Relaxed structures from a DFT study of an adlayer of iPr-amd on Si-terminated CoSi2(111)

They can include metastable forms and reference structures, such as a clean host or a free molecule. Learned potentials proposed many of the starting structures, and made any amorphous part.

A slab (C40Co48H85N10Si96), relaxed in rev-vdW-DF2 with the first 72 atoms held:
279
Lattice="13.1029 0 0 -6.5515 11.3475 0 0 0 32.5" pbc="T T F"
Si 4.368 0 6
Si 10.919 0 6
Si 1.092 1.891 6
Si 7.643 1.891 6
Si -2.184 3.783 6
Si 4.368 3.783 6
Si 1.092 5.674 6
Si 7.643 5.674 6
Si -2.184 7.565 6
Si 4.368 7.565 6
Si -5.46 9.456 6
Si 1.092 9.456 6
Co 2.184 0 6.772
Co 8.735 0 6.772
Co -1.092 1.891 6.772
Co 5.46 1.891 6.772
Co 2.184 3.783 6.772
Co 8.735 3.783 6.772
Co -1.092 5.674 6.772
Co 5.459 5.674 6.772
Co -4.368 7.565 6.772
Co 2.184 7.565 6.772
Co -1.092 9.456 6.772
Co 5.459 9.456 6.772
Si 0 0 7.544
Si 6.551 0 7.544
Si 3.276 1.891 7.544
Si 9.827 1.891 7.544
Si 0 3.783 7.544
Si 6.551 3.783 7.544
Si -3.276 5.674 7.544
Si 3.276 5.674 7.544
Si 0 7.565 7.544
Si 6.551 7.565 7.544
Si -3.276 9.456 7.544
Si 3.276 9.456 7.544
Si 2.184 0 9.088
Si 8.735 0 9.088
Si -1.092 1.891 9.088
Si 5.46 1.891 9.088
Si 2.184 3.783 9.088
Si 8.735 3.783 9.088
Si -1.092 5.674 9.088
Si 5.459 5.674 9.088
Si -4.368 7.565 9.088
Si 2.184 7.565 9.088
Si -1.092 9.456 9.088
Si 5.459 9.456 9.088
Co 0 0 9.861
Co 6.551 0 9.861
Co 3.276 1.891 9.861
Co 9.827 1.891 9.861
Co 0 3.783 9.861
Co 6.551 3.783 9.861
Co -3.276 5.674 9.861
Co 3.276 5.674 9.861
Co 0 7.565 9.861
Co 6.551 7.565 9.861
Co -3.276 9.456 9.861
Co 3.276 9.456 9.861
Si 4.368 0 10.633
Si 10.919 0 10.633
Si 1.092 1.891 10.633
Si 7.643 1.891 10.633
Si -2.184 3.783 10.633
Si 4.368 3.783 10.633
Si 1.092 5.674 10.633
Si 7.643 5.674 10.633
Si -2.184 7.565 10.633
Si 4.368 7.565 10.633
Si -5.46 9.456 10.633
Si 1.092 9.456 10.633
Si 6.557 0.014 12.154
Si 3.267 1.891 12.177
Si 9.838 1.873 12.17
Si 0.007 3.788 12.164
Si 6.527 3.8 12.175
Si -3.277 5.687 12.183
Si 3.255 5.661 12.17
Si 6.552 7.521 12.176
Si 0.003 7.609 12.185
Si -3.255 9.398 12.179
Si 3.259 9.455 12.176
Si 6.523 11.313 12.19
Co 7.646 1.906 12.892
Co -2.168 3.805 12.933
Co 1.076 5.693 12.91
Co 4.351 7.541 12.898
Co 7.646 9.4 12.931
Co -2.167 11.316 12.925
Co 1.081 1.889 12.979
Co 4.33 3.793 12.968
Co 7.659 5.664 12.989
Co -2.153 7.531 13.01
Co 1.08 9.523 13
Co 4.345 11.302 13.054
Si -4.361 11.311 13.536
Si 5.439 1.892 13.636
Si 11.998 1.893 13.627
Si 8.772 3.782 13.71
Si 5.471 5.671 13.731
Si 2.176 7.612 13.666
Si 5.466 9.384 13.728
Si 8.723 0.054 13.782
Si 2.136 3.794 13.751
Si -1.073 5.652 13.807
Si -4.339 7.54 13.769
Si -1.097 9.456 13.789
Si 7.57 1.959 15.096
Si 1.131 5.795 15.147
Si 4.318 7.511 15.167
Si 7.667 9.341 15.237
Si -2.24 11.344 15.215
Si 0.811 2.033 15.345
Si -2.133 3.776 15.257
Si 4.273 3.877 15.27
Si 7.7 5.624 15.315
Si -2.127 7.55 15.32
Si 1.115 9.62 15.335
Si 4.242 10.998 15.4
Co 2.048 0.07 15.746
Co 11.663 1.683 15.819
Co 5.347 1.941 15.924
Co 2.19 7.705 15.971
Co 8.8 3.644 16.052
Co 5.491 5.731 16.093
Co -4.321 7.538 16.139
Co 5.55 9.115 16.087
Co 8.744 0.251 16.207
Co 1.93 3.913 16.16
Co -0.905 5.549 16.249
Co -1.157 9.465 16.156
Si 6.462 11.229 16.311
Si 3.111 1.958 16.412
Si 6.556 0.15 16.63
Si -3.181 5.658 16.65
Si 3.225 5.742 16.619
Si 0.073 7.546 16.615
Si 6.536 3.769 16.653
Si -3.396 9.639 16.759
Si 3.159 9.459 17.126
Si 6.744 7.276 17.349
Si 8.047 2.09 17.759
Si 0.558 4.649 17.893
N -0.78 10.431 17.911
H 11.444 0.129 18.029
H 9.549 3.769 18.083
H 10.952 2.001 18.196
H 1.048 1.27 18.343
H 4.12 7.308 18.271
H 0.909 9.331 18.39
H 3.205 3.539 18.512
N -3.031 10.819 18.529
H -1.329 7.957 18.569
C -1.786 11.176 18.559
H 4.841 1.938 18.687
H -5.727 10.898 18.733
H 7.67 9.163 18.788
H -1.234 3.331 18.913
H 5.463 5.159 18.927
C 0.012 9.647 18.939
N 3.173 9.507 18.965
H 5.54 10.121 18.969
C 4.977 11.057 19.038
C 1.244 0.49 19.093
C 11.008 2.672 19.072
H 2.774 6.408 19.073
H -3.485 7.724 19.128
C 5.223 1.067 19.24
H 6.307 1.131 19.19
H 3.113 1.371 19.245
C 9.729 3.464 19.154
C 3.6 7.121 19.215
N 6.991 7.267 19.181
H 9.474 0.23 19.33
C 2.707 0.371 19.418
C -0.783 8.446 19.391
N 8.542 2.633 19.465
H 6.91 4.349 19.535
C 3.21 3.77 19.583
H 8.898 5.408 19.564
C 3.62 10.774 19.619
H 12.062 0.426 19.654
N 0.799 4.491 19.686
H 3.523 4.804 19.701
H -2.439 5.341 19.665
C 7.675 8.493 19.667
C 6.112 5.059 19.805
C 3.066 8.376 19.794
C 9.741 4.787 19.892
H 4.33 6.688 19.897
H -0.122 7.703 19.855
H 1.049 11.315 19.915
H 0.713 0.767 20.012
H 11.159 2.076 19.972
C -3.975 8.187 19.995
H 1.528 2.538 20.067
H 3.954 3.147 20.089
H -1.527 8.74 20.138
C 6.741 6.347 20.204
H -3.436 9.102 20.239
C 0.46 10.425 20.162
H 4.91 1.124 20.282
C 1.873 3.559 20.255
H 6.189 2.692 20.569
H 5.554 4.641 20.649
H 1.12 9.754 20.734
H 6.84 10.258 20.67
C 8.304 2.322 20.831
C -0.082 4.835 20.794
C 6.915 9.179 20.821
H -0.389 10.704 20.805
C 2.917 0.049 20.917
H -3.925 7.51 20.853
H 5.892 8.793 20.885
H 9.667 4.658 20.975
N 2.559 8.486 20.969
C 3.779 10.793 21.136
H -2.636 10.994 21.136
H -0.27 2.701 21.232
N -0.197 6.054 21.152
C 6.875 2.316 21.319
H -4.367 10.675 21.287
H 10.745 0.432 21.386
H -1.751 3.617 21.445
H 3.664 5.713 21.432
N 7.119 6.646 21.406
H 2.789 0.976 21.498
H 4.469 10.022 21.494
C -0.663 3.668 21.562
H 6.553 1.324 21.655
N 9.288 2.194 21.661
H 2.836 10.673 21.657
C 2.117 3.687 21.787
H 7.398 8.988 21.785
H 1.629 6.921 21.924
H 4.659 7.094 21.924
H 3.181 3.507 21.995
C 2.554 7.51 22.043
H -2.889 6.45 22.124
C 3.732 6.551 22.128
H 0.14 8.435 22.123
H 6.805 2.979 22.194
H 1.883 4.684 22.174
H -1.633 8.427 22.199
H 1.548 2.954 22.369
H 8.307 4.462 22.44
H 5.861 5.33 22.517
C -0.754 6.453 22.461
H -0.458 3.787 22.636
C 6.752 5.981 22.634
C -0.719 7.982 22.621
H 7.735 0.184 22.798
C -2.168 6.029 22.835
H -2.324 4.951 22.889
C 9.016 1.978 23.097
H 3.796 6.127 23.142
C 7.878 5.122 23.2
H -0.059 6.017 23.211
H 8.265 2.71 23.433
H 5.723 7.798 23.39
C 2.491 8.277 23.376
H 1.724 9.06 23.359
C 8.464 0.597 23.506
H 11.104 1.581 23.542
H 8.677 5.759 23.59
H 3.46 8.76 23.583
H 2.722 11.213 23.618
C 6.463 7.055 23.705
H -0.689 8.24 23.69
H 10.623 3.274 23.827
H -2.396 6.45 23.827
C 10.291 2.232 23.902
H 7.398 7.591 23.93
H 7.497 4.519 24.039
H 2.271 7.589 24.209
H 7.966 0.693 24.484
H 6.105 6.584 24.635
H 10.119 2.009 24.966

A slab (C40Co48H85N10Si96), relaxed in rev-vdW-DF2 with the first 72 atoms held:
279
Lattice="13.1029 0 0 -6.5515 11.3475 0 0 0 32.5" pbc="T T F"
Si 4.368 0 6
Si 10.919 0 6
Si 1.092 1.891 6
Si 7.643 1.891 6
Si -2.184 3.783 6
Si 4.368 3.783 6
Si 1.092 5.674 6
Si 7.643 5.674 6
Si -2.184 7.565 6
Si 4.368 7.565 6
Si -5.46 9.456 6
Si 1.092 9.456 6
Co 2.184 0 6.772
Co 8.735 0 6.772
Co -1.092 1.891 6.772
Co 5.46 1.891 6.772
Co 2.184 3.783 6.772
Co 8.735 3.783 6.772
Co -1.092 5.674 6.772
Co 5.459 5.674 6.772
Co -4.368 7.565 6.772
Co 2.184 7.565 6.772
Co -1.092 9.456 6.772
Co 5.459 9.456 6.772
Si 0 0 7.544
Si 6.551 0 7.544
Si 3.276 1.891 7.544
Si 9.827 1.891 7.544
Si 0 3.783 7.544
Si 6.551 3.783 7.544
Si -3.276 5.674 7.544
Si 3.276 5.674 7.544
Si 0 7.565 7.544
Si 6.551 7.565 7.544
Si -3.276 9.456 7.544
Si 3.276 9.456 7.544
Si 2.184 0 9.088
Si 8.735 0 9.088
Si -1.092 1.891 9.088
Si 5.46 1.891 9.088
Si 2.184 3.783 9.088
Si 8.735 3.783 9.088
Si -1.092 5.674 9.088
Si 5.459 5.674 9.088
Si -4.368 7.565 9.088
Si 2.184 7.565 9.088
Si -1.092 9.456 9.088
Si 5.459 9.456 9.088
Co 0 0 9.861
Co 6.551 0 9.861
Co 3.276 1.891 9.861
Co 9.827 1.891 9.861
Co 0 3.783 9.861
Co 6.551 3.783 9.861
Co -3.276 5.674 9.861
Co 3.276 5.674 9.861
Co 0 7.565 9.861
Co 6.551 7.565 9.861
Co -3.276 9.456 9.861
Co 3.276 9.456 9.861
Si 4.368 0 10.633
Si 10.919 0 10.633
Si 1.092 1.891 10.633
Si 7.643 1.891 10.633
Si -2.184 3.783 10.633
Si 4.368 3.783 10.633
Si 1.092 5.674 10.633
Si 7.643 5.674 10.633
Si -2.184 7.565 10.633
Si 4.368 7.565 10.633
Si -5.46 9.456 10.633
Si 1.092 9.456 10.633
Si 3.276 5.652 12.136
Si 6.519 0.009 12.163
Si 3.243 1.912 12.189
Si 9.861 1.853 12.186
Si 0.024 3.815 12.152
Si 6.549 3.807 12.178
Si -3.258 5.667 12.186
Si 6.582 7.53 12.161
Si -0.009 7.575 12.171
Si -3.283 9.41 12.195
Si 3.282 9.462 12.165
Si 6.514 11.332 12.198
Co 7.647 1.911 12.897
Co -2.132 3.784 12.927
Co 1.121 5.703 12.922
Co 4.388 7.511 12.86
Co 1.057 9.484 12.935
Co -2.213 11.342 12.943
Co 1.04 1.922 12.988
Co 4.361 3.807 12.98
Co 7.683 5.687 12.987
Co -2.159 7.528 12.988
Co 7.622 9.425 12.987
Co 4.357 11.267 13.191
Si 5.444 1.893 13.633
Si 2.204 7.633 13.628
Si -4.395 11.345 13.614
Si 8.678 0.025 13.675
Si 11.97 1.88 13.718
Si 2.18 3.802 13.736
Si 8.787 3.787 13.686
Si 5.527 5.646 13.725
Si -1.121 9.461 13.747
Si -1.04 5.647 13.756
Si -4.331 7.572 13.798
Si 5.478 9.318 13.765
Si 4.353 7.373 15.038
Si 7.575 1.968 15.141
Si 1.243 5.819 15.139
Si 4.238 0.008 15.235
Si -2.069 3.739 15.242
Si 1.086 9.566 15.238
Si 0.904 2.056 15.291
Si 4.318 3.891 15.291
Si 7.748 5.675 15.317
Si -2.088 7.47 15.284
Si 7.549 9.293 15.374
Si 4.069 10.523 15.44
Co 1.896 0.068 15.849
Co 11.011 1.375 15.777
Co 5.348 1.937 15.923
Co 8.683 0.147 15.995
Co 8.859 3.67 16.011
Co 2.306 7.753 15.983
Co -1.196 9.428 16.098
Co 1.969 3.923 16.159
Co -0.798 5.502 16.162
Co 5.571 5.799 16.181
Co -4.207 7.549 16.158
Co 5.383 8.831 16.281
Si 6.219 11.304 16.315
Si 6.545 0.097 16.522
Si 3.143 1.955 16.493
Si 0.115 7.546 16.509
Si 6.597 3.773 16.6
Si -3.121 5.566 16.69
Si 3.274 5.714 16.732
Si -3.403 9.706 16.791
Si 9.169 1.888 17.352
Si 6.939 7.368 17.413
H 11.504 2.463 17.528
Si 0.574 4.548 17.839
Si 3.841 7.801 17.805
N -0.636 10.32 17.85
H 1.158 9.3 18.118
H 1.397 1.139 18.41
H -1.086 7.77 18.469
H 5.414 10.29 18.488
C -1.343 2.481 18.603
N -2.817 10.8 18.59
C -1.556 11.097 18.589
H -0.303 2.144 18.67
C 0.275 9.505 18.748
H -3.233 7.666 18.78
H 5.067 1.862 18.864
H -5.083 9.296 18.907
H 6.626 1.05 18.973
H 2.453 2.791 18.975
H 7.206 3.164 18.963
H -1.444 3.515 18.958
H 6.261 5.02 18.954
H 3.119 5.389 19.026
H -5.569 10.883 18.962
H 11.038 0.541 19.078
H 4.321 4.08 19.139
N 9.455 1.914 19.164
H -2.836 5.767 19.208
C -0.391 8.214 19.196
H 3.175 10.209 19.198
C 1.503 0.445 19.253
C 5.575 0.965 19.252
N 7.307 7.417 19.265
C 10.877 1.56 19.436
H 3.384 1.279 19.454
H 0.373 7.478 19.482
N 3.496 8.162 19.517
C 5.29 9.933 19.518
C 2.973 0.271 19.577
N 1.04 4.144 19.596
C 3.448 4.535 19.625
H 5.076 6.133 19.568
H 5.871 9.015 19.594
C -3.506 8.139 19.73
C 8.15 8.551 19.708
C 2.36 3.52 19.795
H 9.968 4.145 19.814
C 3.844 9.618 19.847
C 5.962 5.564 19.859
H -2.85 8.992 19.861
H 1.364 11.069 19.863
C 7.487 3.087 20.023
C 0.744 10.183 20.014
H 0.985 0.876 20.118
C 10.025 5.196 20.114
H -0.984 8.409 20.098
C 8.562 2.077 20.231
H 5.696 10.674 20.212
H 5.516 0.957 20.344
H 7.868 4.069 20.313
N -0.767 5.256 20.349
C 7.007 6.512 20.264
H 9.062 5.528 20.494
H -3.357 7.448 20.548
H 1.327 9.424 20.539
H 6.594 2.872 20.621
C 0.175 4.434 20.641
H 3.73 4.925 20.607
H 5.718 4.857 20.651
H -0.101 10.43 20.669
H -0.63 1.63 20.809
C 3.2 7.488 20.763
C 11.381 1.704 20.867
H 3.749 2.462 20.991
H -5.479 10.253 20.983
C -3.23 11.205 21.036
C 2.722 2.833 21.115
C -1.971 5.349 21.147
N 1.995 7.23 21.079
C 7.724 9.17 21.066
H -2.982 10.148 21.136
N 8.739 1.433 21.332
H 11.136 2.696 21.262
H 5.271 7.786 21.268
C 3.572 10.034 21.301
H 3.23 11.076 21.298
H 4.175 0.427 21.419
H 2.091 1.998 21.413
N 7.584 6.583 21.426
H 6.768 8.8 21.43
H 11.025 0.964 21.578
H -1.455 7.432 21.613
H 2.489 0.058 21.718
C 4.368 7.359 21.702
H -2.094 4.484 21.829
H -4.642 8.937 21.843
H 2.771 9.477 21.787
H 2.773 3.548 21.94
H 4.571 6.312 21.946
H 4.478 9.949 21.919
H 0.401 2.728 22.022
C 0.296 3.814 22.023
C -1.954 6.576 22.078
H 6.209 0.531 22.222
H 0.659 6.241 22.234
H 8.697 4.314 22.392
H -2.968 6.878 22.37
C 1.543 6.857 22.431
H 7.447 2.645 22.533
H 6.274 5.232 22.462
H 0.344 8.687 22.499
C 8.027 1.704 22.57
H -0.598 4.057 22.606
H 1.143 4.229 22.568
C 7.171 5.876 22.618
H 4.155 7.878 22.641
C 7.05 0.581 22.927
H 1.007 10.955 22.919
H 2.988 5.25 22.951
H -1.396 6.329 22.996
C 1.016 8.11 23.147
C 8.29 4.98 23.16
C 2.425 6.066 23.423
H 6.076 7.612 23.448
H 9.819 2.595 23.468
H 1.838 8.762 23.478
H 9.114 5.592 23.552
C 9.078 1.813 23.686
C 6.85 6.893 23.732
H 9.613 0.855 23.782
H 6.634 0.75 23.932
H 7.907 4.368 23.989
H 3.142 6.698 23.962
H 7.762 7.461 23.974
H 0.452 7.808 24.043
H 1.761 5.618 24.18
H 6.52 6.367 24.642
H 8.603 2.044 24.652
